Relaxed point defects in Pt2Si (I4/mmm)

Each is one defect in a periodic cell, named by the atoms that it adds and removes. Nearby atoms may have rearranged, and its site needn't be the most stable one. Unless it was free, the lattice is the bulk crystal's, which may come from another functional.

Ir in place of one Pt atom (IrPt31Si16), relaxed in r2SCAN:
48
Lattice="0 -7.8905 -5.952 -7.8905 0 -5.952 0 7.8905 -5.952" pbc="T T T"
Pt -7.885 -1.972 -16.362
Si -5.915 -1.974 -14.875
Pt -7.885 -1.99 -13.374
Pt -5.918 -0.002 -13.394
Pt -7.885 1.976 -13.388
Si -7.885 -7.844 -11.864
Si -7.885 -3.985 -11.864
Si -7.885 -0.004 -11.905
Si -3.944 0.005 -11.906
Si -7.885 3.955 -11.905
Ir -7.886 -5.915 -10.414
Pt -5.902 -3.931 -10.414
Pt -7.885 -1.967 -10.41
Pt -3.94 -1.969 -10.414
Pt -5.913 0.003 -10.414
Pt -1.978 -0.008 -10.414
Pt -7.885 1.976 -10.414
Pt -3.942 1.976 -10.418
Pt -5.913 3.948 -10.414
Si -5.956 -5.915 -8.964
Si -1.924 1.976 -8.964
Si -1.974 -5.915 -8.924
Si -5.915 -1.965 -8.923
Si -1.965 -1.974 -8.923
Si -5.906 1.975 -8.924
Pt -3.961 -5.915 -7.454
Pt -3.919 1.975 -7.454
Pt -1.972 -7.882 -7.434
Pt -5.918 -3.938 -7.442
Pt -1.972 -3.948 -7.434
Pt -3.94 -1.97 -7.438
Pt -7.885 -1.949 -7.422
Pt -5.908 0.008 -7.434
Pt -1.962 -0.001 -7.442
Pt -7.885 1.975 -7.441
Pt -5.908 3.943 -7.434
Pt -1.963 3.952 -7.442
Pt -3.94 5.921 -7.438
Si -3.944 -3.945 -5.954
Si -3.936 0.005 -5.954
Si -3.936 3.946 -5.954
Pt -1.978 -3.931 -4.462
Pt -3.94 -1.97 -4.462
Pt -5.901 -0.008 -4.462
Pt -1.967 0.003 -4.462
Pt -3.938 1.976 -4.466
Pt -1.967 3.948 -4.462
Si -1.965 -1.965 -2.97
